Relaxed structures from a DFT study of Ru substituting for Al at the Σ7 (321)[-111] symmetric tilt grain boundary in CsCl-type RuAl

They can include metastable forms and reference structures, such as a clean host or a free molecule. Learned potentials proposed many of the starting structures, and made any amorphous part.

A periodic cell (Al89Ru91), relaxed in r2SCAN with the first 24 atoms held:
180
Lattice="8.6113 -6.4441 0 6.889 6.4441 0 0 0 24.3946" pbc="T T T"
Ru 3.424 -1.049 1.202
Ru 8.591 -1.049 1.202
Ru 13.757 -1.049 1.202
Al 6.037 -1.088 1.291
Al 11.203 -1.088 1.291
Al 7.759 5.356 1.291
Al 5.936 -0.895 22.916
Al 11.103 -0.895 22.916
Al 7.659 5.549 22.916
Ru 3.324 -0.909 22.984
Ru 8.491 -0.909 22.984
Ru 13.658 -0.909 22.984
Al 4.276 -3.051 24.081
Al 9.443 -3.051 24.081
Al 5.999 3.393 24.081
Ru 6.864 -3.088 24.207
Ru 12.03 -3.088 24.207
Ru 8.586 3.356 24.207
Al 7.646 -5.486 24.324
Al 4.201 0.958 24.324
Al 9.368 0.958 24.324
Ru 1.652 1.001 24.379
Ru 6.818 1.001 24.379
Ru 11.985 1.001 24.379
Ru 8.754 -5.127 2.075
Ru 5.311 1.32 2.074
Ru 10.476 1.318 2.074
Al 2.759 1.313 2.184
Al 7.926 1.314 2.183
Al 13.091 1.312 2.182
Ru 5.091 -2.875 2.708
Ru 10.257 -2.876 2.71
Ru 6.812 3.569 2.71
Al 7.679 -2.843 2.762
Al 4.234 3.6 2.764
Al 9.401 3.6 2.763
Ru 1.732 -0.538 3.623
Al 4.327 -0.537 3.634
Ru 6.898 -0.536 3.621
Al 9.494 -0.537 3.633
Ru 12.065 -0.539 3.623
Al 14.66 -0.539 3.636
Ru 6.948 -4.653 4.457
Al 9.539 -4.666 4.486
Ru 3.502 1.791 4.462
Al 6.094 1.779 4.489
Ru 8.671 1.791 4.462
Al 11.26 1.778 4.484
Ru 3.442 -2.371 5.18
Al 6.01 -2.379 5.162
Ru 8.612 -2.371 5.176
Al 11.176 -2.381 5.167
Ru 5.163 4.071 5.181
Al 7.732 4.064 5.168
Al 2.608 -0.066 6.015
Ru 5.192 -0.068 6.017
Al 7.774 -0.067 6.013
Ru 10.358 -0.065 6.014
Al 12.943 -0.064 6.012
Ru 6.915 6.376 6.014
Al 7.807 -4.201 6.845
Ru 12.101 2.242 6.848
Ru 10.375 -4.203 6.853
Al 4.364 2.245 6.862
Ru 6.935 2.24 6.856
Al 9.532 2.248 6.862
Al 4.304 -1.905 7.562
Ru 6.902 -1.924 7.571
Al 9.476 -1.908 7.561
Ru 12.062 -1.908 7.575
Al 6.029 4.543 7.56
Ru 8.618 4.53 7.581
Al 0.88 0.388 8.403
Ru 3.465 0.4 8.414
Al 6.044 0.381 8.397
Ru 8.65 0.396 8.4
Al 11.22 0.386 8.402
Ru 13.813 0.407 8.405
Al 6.138 -3.718 9.232
Al 11.323 -3.706 9.223
Al 7.872 2.728 9.247
Ru 8.714 -3.7 9.306
Ru 5.275 2.734 9.286
Ru 10.438 2.719 9.287
Al 2.514 -1.474 9.911
Al 7.668 -1.449 9.893
Al 12.838 -1.45 9.898
Ru 5.118 -1.492 9.973
Ru 10.269 -1.509 9.995
Ru 6.844 4.961 9.976
Al 7.819 -5.522 10.717
Al 4.386 0.935 10.708
Al 9.541 0.933 10.724
Ru 1.804 1.005 10.796
Ru 6.981 0.954 10.782
Ru 12.144 0.975 10.806
Ru 9.375 -3.443 12.033
Ru 6.891 -3.321 12.045
Ru 3.416 3.078 12.024
Al 6.033 3.08 11.978
Al 11.155 3.123 12.007
Ru 3.453 -0.901 12.145
Al 6.063 -0.907 12.123
Ru 8.631 -0.933 12.139
Al 11.251 -0.94 12.131
Ru 8.594 3.1 12.061
Al 7.82 5.525 12.123
Ru 13.806 -0.961 12.154
Ru 6.943 1.044 13.411
Ru 1.785 1.095 13.39
Ru 12.11 1.059 13.4
Al 7.793 -5.397 13.489
Al 9.502 1.036 13.491
Al 4.356 1.052 13.496
Al 2.445 -1.356 14.348
Ru 5.054 -1.373 14.276
Ru 10.2 -1.386 14.267
Ru 6.774 5.082 14.271
Al 7.6 -1.319 14.362
Al 12.761 -1.325 14.369
Ru 8.694 -3.572 14.897
Ru 10.414 2.844 14.913
Ru 5.255 2.866 14.912
Al 6.109 -3.614 14.984
Al 11.291 -3.603 15
Al 7.84 2.827 14.97
Al 0.849 0.526 15.815
Ru 3.433 0.525 15.803
Al 6.009 0.517 15.823
Ru 8.612 0.523 15.825
Al 11.181 0.517 15.823
Ru 13.78 0.531 15.814
Ru 8.562 4.657 16.647
Al 4.25 -1.782 16.679
Ru 6.849 -1.796 16.656
Al 9.42 -1.782 16.688
Ru 12.009 -1.784 16.661
Al 5.974 4.668 16.685
Al 7.76 -4.069 17.376
Ru 10.327 -4.075 17.376
Al 4.319 2.376 17.361
Ru 6.885 2.369 17.372
Al 9.485 2.382 17.364
Ru 12.051 2.369 17.379
Ru 8.59 -6.371 18.209
Al 2.563 0.073 18.203
Ru 5.143 0.071 18.207
Al 7.727 0.072 18.211
Ru 10.31 0.075 18.213
Al 12.899 0.076 18.209
Ru 3.392 -2.231 19.047
Al 5.963 -2.237 19.048
Al 11.128 -2.239 19.049
Ru 5.113 4.211 19.049
Al 7.685 4.206 19.043
Ru 8.56 -2.233 19.054
Ru 6.878 -4.513 19.775
Al 9.467 -4.526 19.765
Ru 3.433 1.931 19.771
Al 6.022 1.92 19.761
Ru 8.6 1.931 19.771
Al 11.188 1.921 19.766
Ru 1.682 -0.386 20.591
Al 4.273 -0.366 20.595
Ru 6.847 -0.383 20.594
Al 9.44 -0.366 20.597
Ru 12.015 -0.386 20.593
Al 14.608 -0.367 20.593
Ru 5.06 -2.695 21.471
Al 7.629 -2.707 21.453
Ru 10.227 -2.696 21.472
Al 4.184 3.735 21.452
Ru 6.782 3.749 21.47
Al 9.351 3.736 21.451
Al 2.628 1.486 22.094
Al 7.795 1.488 22.095
Al 12.961 1.486 22.096
Ru 8.637 -4.947 22.177
Ru 5.194 1.498 22.177
Ru 10.36 1.497 22.177

A periodic cell (Al89Ru91), relaxed in r2SCAN with the first 24 atoms held:
180
Lattice="8.6113 -6.4441 0 6.889 6.4441 0 0 0 24.3946" pbc="T T T"
Ru 3.424 -1.049 1.202
Ru 8.591 -1.049 1.202
Ru 13.757 -1.049 1.202
Al 6.037 -1.088 1.291
Al 11.203 -1.088 1.291
Al 7.759 5.356 1.291
Al 5.936 -0.895 22.916
Al 11.103 -0.895 22.916
Al 7.659 5.549 22.916
Ru 3.324 -0.909 22.984
Ru 8.491 -0.909 22.984
Ru 13.658 -0.909 22.984
Al 4.276 -3.051 24.081
Al 9.443 -3.051 24.081
Al 5.999 3.393 24.081
Ru 6.864 -3.088 24.207
Ru 12.03 -3.088 24.207
Ru 8.586 3.356 24.207
Al 7.646 -5.486 24.324
Al 4.201 0.958 24.324
Al 9.368 0.958 24.324
Ru 1.652 1.001 24.379
Ru 6.818 1.001 24.379
Ru 11.985 1.001 24.379
Ru 8.753 -5.139 2.074
Ru 5.308 1.308 2.077
Ru 10.475 1.308 2.074
Al 2.758 1.303 2.183
Al 7.924 1.304 2.183
Al 13.09 1.302 2.183
Ru 5.093 -2.885 2.701
Al 7.678 -2.856 2.745
Ru 10.259 -2.886 2.7
Ru 6.815 3.559 2.703
Al 4.236 3.591 2.756
Al 9.403 3.59 2.755
Ru 1.733 -0.553 3.618
Al 4.327 -0.553 3.632
Ru 6.899 -0.55 3.619
Al 9.494 -0.55 3.628
Ru 12.067 -0.551 3.62
Al 14.662 -0.552 3.634
Ru 6.953 -4.666 4.457
Al 9.543 -4.685 4.478
Ru 3.509 1.775 4.456
Al 6.099 1.764 4.486
Ru 8.675 1.778 4.459
Al 11.267 1.766 4.478
Ru 3.442 -2.392 5.173
Al 6.009 -2.394 5.158
Ru 8.606 -2.394 5.157
Al 11.175 -2.398 5.154
Al 7.729 4.05 5.162
Ru 5.164 4.055 5.176
Al 2.606 -0.09 6.001
Ru 5.193 -0.086 6.008
Al 7.777 -0.084 6.008
Ru 10.361 -0.081 5.999
Al 12.947 -0.082 6.01
Ru 6.914 6.361 6.013
Ru 10.384 -4.229 6.838
Ru 12.109 2.224 6.84
Al 7.816 -4.217 6.858
Al 4.372 2.228 6.852
Ru 6.944 2.221 6.851
Al 9.539 2.223 6.862
Al 9.463 -1.934 7.506
Al 4.309 -1.935 7.555
Ru 6.899 -1.938 7.568
Ru 12.057 -1.932 7.563
Al 6.034 4.521 7.56
Ru 8.624 4.503 7.572
Al 0.881 0.363 8.396
Ru 3.477 0.367 8.377
Al 6.058 0.355 8.388
Ru 8.658 0.367 8.405
Al 11.221 0.37 8.372
Ru 13.806 0.39 8.407
Al 11.33 -3.753 9.209
Al 6.158 -3.739 9.236
Al 7.876 2.708 9.249
Ru 8.733 -3.719 9.292
Ru 5.277 2.692 9.273
Ru 10.45 2.685 9.292
Al 2.525 -1.487 9.897
Al 7.681 -1.476 9.9
Ru 10.302 -1.513 9.947
Al 12.872 -1.495 9.873
Ru 5.132 -1.517 9.963
Ru 6.857 4.939 9.978
Al 7.822 -5.551 10.712
Al 4.395 0.862 10.671
Al 9.53 0.909 10.73
Ru 1.826 0.944 10.774
Ru 6.978 0.931 10.785
Ru 12.127 0.889 10.82
Ru 3.456 3.066 11.923
Al 6.06 3.097 11.947
Ru 6.872 -3.372 12.026
Al 9.464 -3.388 11.974
Ru 8.623 3.109 12.038
Al 11.2 3.081 11.951
Al 6.067 -0.948 12.123
Al 7.798 5.523 12.125
Ru 3.46 -0.956 12.156
Ru 8.62 -0.978 12.151
Ru 11.175 -1.022 12.192
Ru 13.73 -0.961 12.153
Ru 6.927 1.049 13.405
Ru 12.11 1.033 13.382
Ru 1.787 1.062 13.396
Al 7.797 -5.395 13.49
Al 4.342 1.062 13.486
Al 9.485 1.063 13.462
Ru 5.043 -1.337 14.286
Ru 6.774 5.099 14.275
Al 2.43 -1.321 14.368
Al 7.58 -1.299 14.358
Ru 10.198 -1.325 14.366
Al 12.786 -1.314 14.402
Ru 8.715 -3.523 14.892
Ru 5.248 2.873 14.916
Ru 10.422 2.857 14.887
Al 6.12 -3.585 14.988
Al 11.287 -3.618 15
Al 7.837 2.842 14.959
Al 0.849 0.546 15.817
Ru 3.444 0.535 15.822
Al 6.016 0.538 15.831
Ru 8.623 0.537 15.811
Ru 13.778 0.561 15.809
Al 11.194 0.567 15.864
Al 4.244 -1.775 16.685
Ru 6.837 -1.77 16.658
Ru 11.984 -1.771 16.66
Al 5.967 4.685 16.688
Ru 8.56 4.664 16.655
Al 9.387 -1.777 16.775
Ru 10.328 -4.067 17.388
Al 7.763 -4.046 17.367
Al 4.316 2.394 17.366
Ru 6.887 2.385 17.372
Al 9.487 2.391 17.358
Ru 12.055 2.391 17.391
Ru 8.584 -6.355 18.207
Al 2.556 0.081 18.21
Ru 5.138 0.084 18.213
Al 7.724 0.089 18.212
Ru 10.307 0.092 18.229
Al 12.895 0.087 18.208
Ru 5.107 4.222 19.049
Al 7.677 4.221 19.047
Ru 3.385 -2.223 19.05
Al 5.955 -2.22 19.052
Ru 8.545 -2.227 19.085
Al 11.123 -2.227 19.058
Ru 6.874 -4.502 19.776
Al 9.464 -4.523 19.771
Ru 3.429 1.939 19.773
Al 6.018 1.929 19.761
Ru 8.595 1.944 19.771
Al 11.186 1.933 19.773
Ru 1.679 -0.379 20.596
Al 4.27 -0.359 20.596
Ru 6.844 -0.375 20.598
Al 9.437 -0.353 20.605
Ru 12.012 -0.376 20.596
Al 14.605 -0.359 20.593
Ru 5.054 -2.69 21.474
Al 7.618 -2.708 21.472
Ru 10.221 -2.691 21.475
Al 4.179 3.741 21.452
Al 9.346 3.741 21.452
Ru 6.776 3.754 21.47
Al 2.628 1.492 22.097
Al 7.793 1.494 22.097
Al 12.959 1.49 22.097
Ru 8.636 -4.945 22.181
Ru 5.192 1.503 22.177
Ru 10.357 1.504 22.181

A periodic cell (Al89Ru91), relaxed in r2SCAN with the first 24 atoms held:
180
Lattice="8.6113 -6.4441 0 6.889 6.4441 0 0 0 24.3946" pbc="T T T"
Ru 3.424 -1.049 1.202
Ru 8.591 -1.049 1.202
Ru 13.757 -1.049 1.202
Al 6.037 -1.088 1.291
Al 11.203 -1.088 1.291
Al 7.759 5.356 1.291
Al 5.936 -0.895 22.916
Al 11.103 -0.895 22.916
Al 7.659 5.549 22.916
Ru 3.324 -0.909 22.984
Ru 8.491 -0.909 22.984
Ru 13.658 -0.909 22.984
Al 4.276 -3.051 24.081
Al 9.443 -3.051 24.081
Al 5.999 3.393 24.081
Ru 6.864 -3.088 24.207
Ru 12.03 -3.088 24.207
Ru 8.586 3.356 24.207
Al 7.646 -5.486 24.324
Al 4.201 0.958 24.324
Al 9.368 0.958 24.324
Ru 1.652 1.001 24.379
Ru 6.818 1.001 24.379
Ru 11.985 1.001 24.379
Ru 8.762 -5.12 2.073
Ru 5.318 1.322 2.072
Ru 10.483 1.321 2.074
Al 2.766 1.319 2.18
Al 7.933 1.317 2.185
Al 13.1 1.32 2.183
Ru 5.095 -2.872 2.71
Ru 10.265 -2.87 2.712
Ru 6.819 3.572 2.713
Al 7.686 -2.838 2.767
Al 4.24 3.603 2.757
Al 9.407 3.603 2.766
Ru 1.741 -0.531 3.619
Al 4.336 -0.531 3.638
Ru 6.905 -0.532 3.625
Al 9.5 -0.532 3.638
Ru 12.073 -0.532 3.62
Al 14.671 -0.527 3.632
Al 9.558 -4.651 4.486
Ru 6.962 -4.644 4.462
Ru 3.517 1.798 4.457
Al 6.107 1.783 4.49
Ru 8.68 1.797 4.467
Al 11.274 1.785 4.487
Ru 3.454 -2.367 5.177
Al 6.022 -2.368 5.167
Ru 8.626 -2.368 5.185
Al 11.19 -2.376 5.173
Ru 5.178 4.081 5.164
Al 7.748 4.074 5.171
Al 2.629 -0.06 6.006
Ru 5.2 -0.053 6.025
Al 7.793 -0.062 6.015
Ru 10.378 -0.059 6.019
Al 12.961 -0.057 6.008
Ru 0.053 -0.04 6.007
Al 4.379 2.249 6.844
Ru 12.124 2.25 6.85
Al 7.839 -4.187 6.866
Ru 10.415 -4.212 6.874
Ru 6.945 2.25 6.862
Al 9.548 2.256 6.865
Al 4.325 -1.89 7.537
Al 6.069 4.589 7.502
Ru 6.918 -1.914 7.581
Al 9.499 -1.903 7.557
Ru 12.101 -1.913 7.575
Ru 8.651 4.557 7.582
Al 0.906 0.39 8.421
Al 6.088 0.375 8.397
Ru 8.671 0.401 8.417
Al 11.244 0.396 8.397
Ru 13.835 0.414 8.399
Ru 3.524 0.421 8.494
Al 6.189 -3.715 9.245
Al 7.941 2.732 9.221
Ru 5.343 2.784 9.231
Ru 8.755 -3.716 9.308
Al 11.349 -3.686 9.27
Ru 10.488 2.76 9.281
Al 2.495 -1.459 9.924
Ru 5.108 -1.469 9.949
Al 7.684 -1.468 9.899
Al 12.837 -1.411 9.89
Ru 10.298 -1.47 9.97
Ru 6.812 4.929 9.964
Al 7.824 -5.5 10.723
Al 9.608 0.962 10.713
Ru 1.844 1.006 10.842
Ru 7.02 0.997 10.772
Ru 12.165 0.992 10.803
Ru 4.482 1.086 10.822
Al 11.185 3.118 12.042
Ru 6.877 -3.313 12.076
Al 9.45 -3.314 12.067
Ru 3.471 -0.925 12.14
Al 6.064 -0.894 12.093
Ru 8.615 -0.897 12.12
Al 11.233 -0.892 12.119
Ru 13.784 -0.946 12.135
Al 6.006 3.097 12.143
Ru 8.587 3.086 12.051
Al 7.799 5.504 12.114
Ru 3.395 3.135 12.234
Ru 1.717 1.019 13.435
Ru 6.894 1.033 13.427
Ru 12.072 1.049 13.418
Al 7.733 -5.402 13.494
Al 4.297 1.05 13.502
Al 9.464 1.047 13.498
Ru 5.026 -1.369 14.245
Ru 10.192 -1.374 14.255
Al 7.583 -1.349 14.335
Ru 6.753 5.08 14.269
Al 2.41 -1.351 14.355
Al 12.741 -1.344 14.355
Ru 8.663 -3.604 14.91
Ru 10.382 2.844 14.914
Ru 5.209 2.85 14.933
Al 6.085 -3.612 14.967
Al 11.249 -3.613 14.96
Al 7.799 2.828 14.97
Al 0.81 0.505 15.841
Ru 3.405 0.516 15.816
Al 5.976 0.51 15.825
Ru 8.569 0.521 15.814
Al 11.143 0.506 15.823
Ru 13.74 0.518 15.82
Ru 6.821 -1.796 16.644
Al 4.231 -1.787 16.67
Al 9.394 -1.783 16.668
Ru 11.983 -1.798 16.658
Ru 8.542 4.644 16.656
Al 5.95 4.659 16.678
Al 7.743 -4.072 17.361
Ru 10.311 -4.077 17.373
Al 4.297 2.369 17.365
Ru 6.865 2.366 17.379
Al 9.467 2.37 17.36
Ru 12.032 2.364 17.372
Ru 8.566 -6.377 18.216
Al 2.54 0.068 18.209
Ru 5.122 0.066 18.208
Al 7.708 0.065 18.205
Ru 10.289 0.066 18.207
Al 12.874 0.067 18.209
Ru 3.378 -2.237 19.045
Al 5.949 -2.242 19.042
Ru 8.544 -2.237 19.044
Al 11.114 -2.241 19.05
Ru 5.1 4.206 19.048
Al 7.671 4.203 19.049
Ru 6.866 -4.517 19.77
Al 9.455 -4.527 19.762
Ru 3.421 1.927 19.771
Al 6.009 1.915 19.764
Ru 8.588 1.927 19.769
Al 11.177 1.916 19.761
Ru 1.671 -0.387 20.593
Al 4.263 -0.37 20.594
Ru 6.838 -0.388 20.59
Al 9.43 -0.371 20.594
Ru 12.004 -0.387 20.592
Al 14.596 -0.371 20.598
Al 7.621 -2.709 21.449
Al 9.344 3.735 21.45
Ru 5.052 -2.697 21.469
Ru 10.219 -2.697 21.471
Al 4.177 3.735 21.451
Ru 6.776 3.746 21.471
Al 2.622 1.484 22.095
Al 7.789 1.484 22.094
Al 12.955 1.485 22.095
Ru 8.632 -4.947 22.176
Ru 5.188 1.497 22.176
Ru 10.354 1.497 22.175

A periodic cell (Al89Ru91), relaxed in r2SCAN with the first 24 atoms held:
180
Lattice="8.6113 -6.4441 0 6.889 6.4441 0 0 0 24.3946" pbc="T T T"
Ru 3.424 -1.049 1.202
Ru 8.591 -1.049 1.202
Ru 13.757 -1.049 1.202
Al 6.037 -1.088 1.291
Al 11.203 -1.088 1.291
Al 7.759 5.356 1.291
Al 5.936 -0.895 22.916
Al 11.103 -0.895 22.916
Al 7.659 5.549 22.916
Ru 3.324 -0.909 22.984
Ru 8.491 -0.909 22.984
Ru 13.658 -0.909 22.984
Al 4.276 -3.051 24.081
Al 9.443 -3.051 24.081
Al 5.999 3.393 24.081
Ru 6.864 -3.088 24.207
Ru 12.03 -3.088 24.207
Ru 8.586 3.356 24.207
Al 7.646 -5.486 24.324
Al 4.201 0.958 24.324
Al 9.368 0.958 24.324
Ru 1.652 1.001 24.379
Ru 6.818 1.001 24.379
Ru 11.985 1.001 24.379
Ru 8.748 -5.127 2.075
Ru 5.304 1.317 2.075
Ru 10.472 1.318 2.075
Al 2.754 1.311 2.182
Al 7.921 1.311 2.183
Al 13.088 1.312 2.182
Ru 5.084 -2.876 2.708
Ru 10.25 -2.876 2.705
Ru 6.807 3.567 2.706
Al 7.672 -2.845 2.763
Al 4.227 3.599 2.76
Al 9.395 3.599 2.762
Ru 1.723 -0.539 3.621
Al 4.318 -0.54 3.634
Ru 6.89 -0.54 3.623
Al 9.485 -0.54 3.634
Ru 12.055 -0.539 3.621
Al 14.65 -0.54 3.631
Ru 6.938 -4.655 4.462
Al 9.528 -4.665 4.484
Ru 3.493 1.788 4.46
Al 6.084 1.776 4.485
Ru 8.661 1.789 4.462
Al 11.252 1.777 4.488
Ru 3.429 -2.375 5.18
Al 5.997 -2.382 5.167
Ru 8.595 -2.374 5.179
Al 11.161 -2.382 5.157
Ru 5.151 4.069 5.176
Al 7.719 4.062 5.16
Al 2.591 -0.069 6.01
Ru 5.175 -0.07 6.013
Al 7.758 -0.069 6.015
Ru 10.34 -0.068 6.014
Al 12.925 -0.067 6.01
Ru 6.897 6.376 6.006
Ru 10.365 -4.203 6.849
Ru 6.92 2.241 6.848
Al 7.795 -4.2 6.86
Al 4.349 2.24 6.856
Al 9.519 2.242 6.863
Ru 12.088 2.24 6.855
Al 4.289 -1.906 7.563
Ru 6.879 -1.919 7.579
Al 9.45 -1.905 7.563
Ru 12.04 -1.919 7.563
Al 6.008 4.54 7.554
Ru 8.601 4.522 7.571
Al 0.852 0.377 8.38
Ru 3.445 0.394 8.403
Al 6.018 0.379 8.396
Ru 8.611 0.402 8.407
Al 11.186 0.38 8.398
Ru 13.781 0.4 8.399
Al 11.29 -3.71 9.242
Al 7.843 2.732 9.246
Al 6.129 -3.712 9.253
Ru 8.697 -3.723 9.289
Ru 5.245 2.73 9.263
Ru 10.419 2.725 9.29
Al 2.476 -1.467 9.903
Al 7.645 -1.463 9.917
Al 12.808 -1.453 9.887
Ru 5.088 -1.485 9.991
Ru 10.249 -1.482 9.98
Ru 6.816 4.97 9.967
Al 7.773 -5.51 10.72
Al 4.347 0.938 10.702
Al 9.508 0.942 10.718
Ru 1.759 0.949 10.768
Ru 6.942 0.954 10.776
Ru 12.108 0.969 10.791
Ru 3.425 3.087 11.895
Al 6.017 3.089 11.908
Al 9.454 -3.323 11.982
Al 11.181 3.12 12.013
Ru 6.876 -3.323 12.056
Ru 13.777 -0.963 12.143
Ru 3.455 -0.915 12.137
Al 6.049 -0.903 12.147
Al 11.234 -0.929 12.123
Ru 8.582 3.078 12.077
Al 7.789 5.501 12.125
Ru 8.614 -0.913 12.161
Ru 12.123 1.048 13.399
Ru 1.804 1.069 13.366
Ru 6.97 1.061 13.427
Ru 4.442 1.198 13.401
Al 7.783 -5.414 13.491
Al 9.566 1.052 13.498
Ru 5.052 -1.354 14.31
Ru 10.236 -1.358 14.285
Al 2.436 -1.35 14.33
Ru 6.76 5.037 14.287
Al 7.615 -1.355 14.358
Al 12.782 -1.3 14.375
Ru 8.715 -3.601 14.894
Ru 10.454 2.875 14.917
Al 6.143 -3.626 14.965
Al 11.295 -3.596 14.964
Al 7.898 2.821 14.993
Ru 5.304 2.892 14.985
Ru 3.486 0.535 15.736
Al 0.866 0.515 15.805
Al 6.05 0.499 15.837
Ru 8.632 0.517 15.807
Al 11.205 0.523 15.831
Ru 13.796 0.531 15.828
Ru 8.595 4.671 16.646
Al 4.266 -1.778 16.704
Ru 6.86 -1.801 16.651
Al 9.44 -1.791 16.686
Ru 12.043 -1.796 16.659
Al 6.012 4.703 16.734
Al 7.788 -4.064 17.363
Ru 10.358 -4.092 17.362
Al 4.327 2.372 17.388
Ru 6.895 2.371 17.371
Al 9.499 2.379 17.362
Ru 12.071 2.371 17.379
Ru 8.612 -6.355 18.219
Al 2.579 0.07 18.217
Ru 5.148 0.076 18.203
Al 7.742 0.068 18.209
Ru 10.324 0.071 18.207
Al 12.911 0.074 18.216
Al 5.973 -2.233 19.049
Ru 8.572 -2.235 19.046
Al 11.14 -2.241 19.044
Al 7.7 4.21 19.043
Ru 3.403 -2.236 19.054
Ru 5.126 4.214 19.065
Ru 6.887 -4.511 19.773
Al 9.481 -4.517 19.768
Ru 3.442 1.932 19.778
Al 6.032 1.917 19.762
Ru 8.607 1.93 19.768
Al 11.198 1.919 19.764
Ru 1.69 -0.383 20.597
Al 4.282 -0.366 20.594
Ru 6.854 -0.384 20.592
Al 9.445 -0.367 20.593
Ru 12.021 -0.385 20.596
Al 14.616 -0.362 20.597
Al 7.634 -2.706 21.449
Ru 5.064 -2.697 21.474
Ru 10.233 -2.694 21.473
Al 4.187 3.735 21.458
Ru 6.786 3.748 21.471
Al 9.355 3.734 21.451
Al 2.633 1.489 22.098
Al 7.8 1.487 22.094
Al 12.967 1.488 22.096
Ru 8.643 -4.945 22.179
Ru 5.199 1.499 22.179
Ru 10.365 1.496 22.177
